Relaxed crystal structures

BaSc2O4 (Fd-3m), relaxed in r2SCAN:
{"group": "Fd-3m", "origin": 2, "cell": {"a": 9.441}, "sites": [["Ba", "8a", 0.125, 0.125, 0.125], ["Sc", "16d", 0.5, 0.5, 0.5], ["O", "32e", 0.2737, 0.2737, 0.2737]]}

BaSc2O4 (Fd-3m), relaxed in PBEsol:
{"group": "Fd-3m", "origin": 2, "cell": {"a": 9.384}, "sites": [["Ba", "8a", 0.125, 0.125, 0.125], ["Sc", "16d", 0.5, 0.5, 0.5], ["O", "32e", 0.2734, 0.2734, 0.2734]]}

BaRh2O4 (Fd-3m), relaxed in r2SCAN:
{"group": "Fd-3m", "origin": 2, "cell": {"a": 9.194}, "sites": [["Ba", "8a", 0.125, 0.125, 0.125], ["Rh", "16d", 0.5, 0.5, 0.5], ["O", "32e", 0.2771, 0.2771, 0.2771]]}

BaCr2O4 (Fd-3m), relaxed in r2SCAN:
{"group": "Fd-3m", "origin": 2, "cell": {"a": 9.058}, "sites": [["Ba", "8a", 0.125, 0.125, 0.125], ["Cr", "16d", 0.5, 0.5, 0.5], ["O", "32e", 0.2766, 0.2766, 0.2766]]}

Ba3Rh8O16 (P-4m2), relaxed in r2SCAN:
{"group": "P-4m2", "cell": {"a": 6.42, "c": 9.129}, "sites": [["Ba", "1c", 0.5, 0.5, 0.5], ["Ba", "2g", 0, 0.5, 0.238], ["Rh", "4j", 0.2483, 0, 0.3712], ["Rh", "4k", 0.2452, 0.5, 0.8774], ["O", "4j", 0.3004, 0, 0.1473], ["O", "4k", 0.3083, 0.5, 0.0964], ["O", "4j", 0.1982, 0, 0.5968], ["O", "4k", 0.1959, 0.5, 0.6563]]}

BaZn4O5 (I-4), relaxed in r2SCAN:
{"group": "I-4", "cell": {"a": 7.377, "c": 4.991}, "sites": [["Ba", "2a", 0, 0, 0], ["Zn", "8g", 0.1878, 0.4086, -0.0073], ["O", "2c", 0, 0.5, 0.25], ["O", "8g", 0.2395, 0.8673, 0.3118]]}

Na2BaO2 (I-42d), relaxed in r2SCAN:
{"group": "I-42d", "cell": {"a": 6.297, "c": 9.846}, "sites": [["Ba", "4a", 0, 0, 0], ["Na", "8c", 0, 0, 0.35], ["O", "8d", 0.2455, 0.25, 0.125]]}

Na2CaO2 (I-42d), relaxed in r2SCAN:
{"group": "I-42d", "cell": {"a": 5.826, "c": 9.498}, "sites": [["Ca", "4a", 0, 0, 0], ["Na", "8c", 0, 0, 0.3211], ["O", "8d", 0.2025, 0.25, 0.125]]}

BaSc2O4 (C2/c), relaxed in r2SCAN:
{"group": "C2/c", "cell": {"a": 9.84, "b": 5.804, "c": 20.547, "beta": 90.11}, "sites": [["Ba", "4e", 0, 0.3858, 0.25], ["Ba", "8f", 0.1654, 0.1142, 0.6377], ["Sc", "8f", 0.0023, 0.3795, 0.43], ["Sc", "8f", 0.1637, 0.1238, 0.9468], ["Sc", "8f", 0.1684, 0.1152, 0.8048], ["O", "4a", 0, 0, 0], ["O", "4e", 0, 0.9188, 0.25], ["O", "8f", 0.0679, 0.3434, 0.8764], ["O", "8f", 0.1069, 0.1381, 0.3804], ["O", "8f", 0.1526, 0.4476, 0.9968], ["O", "8f", 0.1699, 0.3468, 0.1243], ["O", "8f", 0.2366, 0.3742, 0.7488]]}

BaSc2O4 (Pnma), relaxed in r2SCAN:
{"group": "Pnma", "cell": {"a": 10.053, "b": 3.236, "c": 11.507}, "sites": [["Ba", "4c", 0.2457, 0.25, 0.1534], ["Sc", "4c", 0.0703, 0.25, 0.393], ["Sc", "4c", 0.0767, 0.25, 0.8952], ["O", "4c", 0.0667, 0.25, 0.5724], ["O", "4c", 0.2923, 0.25, 0.8558], ["O", "4c", 0.3917, 0.25, 0.5169], ["O", "4c", 0.4789, 0.25, 0.2835]]}

Ba3Y8ZnO16 (P-4m2), relaxed in r2SCAN:
{"group": "P-4m2", "cell": {"a": 6.912, "c": 9.838}, "sites": [["Zn", "1a", 0, 0, 0], ["Ba", "1c", 0.5, 0.5, 0.5], ["Ba", "2g", 0, 0.5, 0.2447], ["Y", "4j", 0.2443, 0, 0.3687], ["Y", "4k", 0.2472, 0.5, 0.8824], ["O", "4j", 0.2565, 0, 0.1242], ["O", "4k", 0.2971, 0.5, 0.1072], ["O", "4j", 0.2146, 0, 0.5994], ["O", "4k", 0.2069, 0.5, 0.6547]]}

BaMg4O5 (I-4), relaxed in r2SCAN:
{"group": "I-4", "cell": {"a": 7.425, "c": 4.971}, "sites": [["Ba", "2a", 0, 0, 0], ["Mg", "8g", 0.1877, 0.4064, 0.9928], ["O", "2c", 0, 0.5, 0.25], ["O", "8g", 0.2367, 0.8707, 0.3099]]}

BaCo4O5 (I-4), relaxed in r2SCAN:
{"group": "I-4", "cell": {"a": 7.222, "c": 5.032}, "sites": [["Ba", "2a", 0, 0, 0], ["Co", "8g", 0.1855, 0.416, 0.9904], ["O", "2c", 0, 0.5, 0.25], ["O", "8g", 0.2447, 0.8559, 0.3134]]}

BaZn4O5 (P21), relaxed in r2SCAN:
{"group": "P2_1", "cell": {"a": 5.811, "b": 5.521, "c": 8.971, "beta": 108.93}, "sites": [["Ba", "2a", 0.2746, 0, 0.2072], ["Zn", "2a", 0.6624, 0.0046, 0.004], ["Zn", "2a", 0.0899, 0.0064, 0.782], ["Zn", "2a", 0.4714, -0.0023, 0.6106], ["Zn", "2a", 0.8697, -0.0113, 0.4189], ["O", "2a", 0.2407, 0.4819, 0.1898], ["O", "2a", 0.6572, 0.3511, 0.047], ["O", "2a", 0.1469, 0.36, 0.7907], ["O", "2a", 0.4073, 0.3323, 0.5407], ["O", "2a", 0.8519, 0.3528, 0.4069]]}

BaZn4O5 (Cmc21), relaxed in r2SCAN:
{"group": "Cmc2_1", "cell": {"a": 17.391, "b": 5.796, "c": 5.447}, "sites": [["Ba", "4a", 0, 0.2888, 0], ["Zn", "8b", 0.21, 0.3295, -0.0019], ["Zn", "8b", 0.3856, 0.3346, 0.0055], ["O", "4a", 0, 0.2455, 0.4787], ["O", "8b", 0.1992, 0.35, 0.3659], ["O", "8b", 0.3722, 0.3588, 0.3597]]}
